Relaxed structures: P63/mmc InSe(0001) on Cmcm AgCuS(100)

4 cells of InSe(0001) on 1 of AgCuS(100), with [1-100] along [010]; the film is strained by +0.8% and −3.6% in the plane and +1.0% along its normal. The learned potential PET-MAD placed the film on the substrate, for up to three pairs of terminations. DFT then relaxed up to 6 Å on each side of the interface, with the rest of the substrate held and the rest of the film rigid, and the same atoms of each slab alone.

The interface (24 Ag, 24 Cu, 24 In, 24 S and 24 Se atoms), relaxed in r2SCAN+rVV10:
120
Lattice="6.7183 0 0 0 8.1124 0 0 0 61.44" pbc="T T F"
S 4.562 2.02 6.933
S 2.158 6.076 6.922
Ag 3.376 4.06 7.452
Ag 3.348 8.11 7.473
Cu 6.482 2.031 7.887
Cu 0.241 6.07 7.88
Cu 4.181 2.032 9.135
Cu 2.527 6.076 9.13
S 5.276 6.106 9.249
S 1.445 2.051 9.26
Ag 0.055 8.104 9.53
Ag 6.674 4.052 9.551
Ag 3.363 4.064 11.077
Ag 3.367 8.111 11.051
Cu 6.364 6.094 11.249
Cu 0.342 2.026 11.253
S 4.743 2.031 11.278
S 1.972 6.09 11.275
Ag 0 0 13.218
S 1.361 2.028 13.218
Cu 3.635 2.028 13.218
Ag 0 4.056 13.218
Cu 3.083 6.084 13.218
S 5.357 6.084 13.218
Ag 3.359 0 15.185
Cu 0.276 2.028 15.185
S 4.72 2.028 15.185
Ag 3.359 4.056 15.185
S 1.998 6.084 15.185
Cu 6.442 6.084 15.185
Ag 0 0 17.152
S 1.361 2.028 17.152
Cu 3.635 2.028 17.152
Ag 0 4.056 17.152
Cu 3.083 6.084 17.152
S 5.357 6.084 17.152
Ag 3.359 0 19.119
Cu 0.276 2.028 19.119
S 4.72 2.028 19.119
Ag 3.359 4.056 19.119
S 1.998 6.084 19.119
Cu 6.442 6.084 19.119
Ag 0 0 21.086
S 1.361 2.028 21.086
Cu 3.635 2.028 21.086
Ag 0 4.056 21.086
Cu 3.083 6.084 21.086
S 5.357 6.084 21.086
Ag 3.359 0 23.053
Cu 0.276 2.028 23.053
S 4.72 2.028 23.053
Ag 3.359 4.056 23.053
S 1.998 6.084 23.053
Cu 6.442 6.084 23.053
S 1.39 1.925 24.987
Cu 3.69 2.072 25.048
S 5.335 5.979 24.989
Cu 3.034 6.123 25.045
Ag 0.034 3.985 25.144
Ag 6.695 8.04 25.121
Ag 2.499 3.977 26.768
Ag 4.229 8.03 26.759
S 4.795 2.356 26.965
S 1.921 6.413 26.957
Cu 0.57 1.949 27.081
Cu 6.177 6.014 27.078
Cu 3.12 1.93 28.233
Cu 3.588 5.994 28.235
Ag 0.152 3.994 28.841
Ag 6.546 8.06 28.841
S 1.238 1.867 29.227
S 5.475 5.925 29.214
Se 3.373 2.002 32.064
Se 6.706 4.018 32.093
Se 3.316 6.058 32.061
Se 6.697 8.082 32.092
In 5.626 1.996 33.393
In 2.278 4.021 33.372
In 5.603 6.05 33.358
In 2.274 8.094 33.368
In 5.621 6.058 36.147
In 5.628 2.002 36.165
In 2.268 4.029 36.154
In 2.267 8.089 36.153
Se 3.344 2.002 37.451
Se 6.703 4.03 37.451
Se 3.344 6.058 37.451
Se 6.703 8.086 37.451
Se 5.642 1.997 40.602
Se 2.283 4.025 40.602
Se 5.642 6.053 40.602
Se 2.283 8.082 40.602
In 3.362 1.997 41.902
In 0.003 4.026 41.902
In 3.362 6.054 41.902
In 0.003 8.082 41.902
In 3.355 2.005 44.693
In 6.715 4.033 44.693
In 3.355 6.061 44.693
In 6.715 8.089 44.693
Se 5.636 2.005 45.991
Se 2.277 4.033 45.991
Se 5.636 6.061 45.991
Se 2.277 8.089 45.991
Se 3.346 2.002 49.139
Se 6.705 4.03 49.139
Se 3.346 6.058 49.139
Se 6.705 8.086 49.139
In 5.627 2.002 50.435
In 2.268 4.03 50.435
In 5.627 6.058 50.435
In 2.268 8.086 50.435
In 5.632 1.994 53.226
In 2.273 4.022 53.226
In 5.632 6.051 53.226
In 2.273 8.079 53.226
Se 3.354 1.993 54.526
Se 6.713 4.021 54.526
Se 3.354 6.049 54.526
Se 6.713 8.077 54.526

The strained slab of P63/mmc InSe(0001) alone (24 In and 24 Se atoms), relaxed in r2SCAN+rVV10:
48
Lattice="6.7183 0 0 0 8.1124 0 0 0 35.84" pbc="T T F"
Se 3.347 2.002 6.691
Se 6.706 4.03 6.69
Se 3.347 6.059 6.69
Se 6.705 8.086 6.69
In 5.626 2.002 7.991
In 2.266 4.03 7.992
In 5.624 6.057 7.992
In 2.265 8.086 7.991
In 5.621 2.007 10.781
In 2.262 4.035 10.781
In 5.621 6.064 10.781
In 2.262 8.092 10.781
Se 3.34 2.007 12.076
Se 6.699 4.036 12.076
Se 3.34 6.064 12.076
Se 6.699 8.092 12.076
Se 5.639 2.003 15.227
Se 2.28 4.031 15.227
Se 5.639 6.059 15.227
Se 2.28 8.087 15.227
In 3.359 2.003 16.527
In 0 4.031 16.527
In 3.359 6.059 16.527
In 0 8.087 16.527
In 3.352 2.01 19.318
In 6.711 4.038 19.318
In 3.352 6.066 19.318
In 6.711 8.094 19.318
Se 5.633 2.01 20.616
Se 2.273 4.038 20.616
Se 5.633 6.067 20.616
Se 2.273 8.095 20.616
Se 3.343 2.007 23.764
Se 6.702 4.035 23.764
Se 3.343 6.063 23.764
Se 6.702 8.091 23.764
In 5.623 2.007 25.06
In 2.264 4.035 25.06
In 5.623 6.063 25.06
In 2.264 8.091 25.06
In 5.628 2 27.851
In 2.269 4.028 27.851
In 5.628 6.056 27.851
In 2.269 8.084 27.851
Se 3.351 1.998 29.15
Se 6.71 4.026 29.15
Se 3.351 6.054 29.15
Se 6.71 8.082 29.15
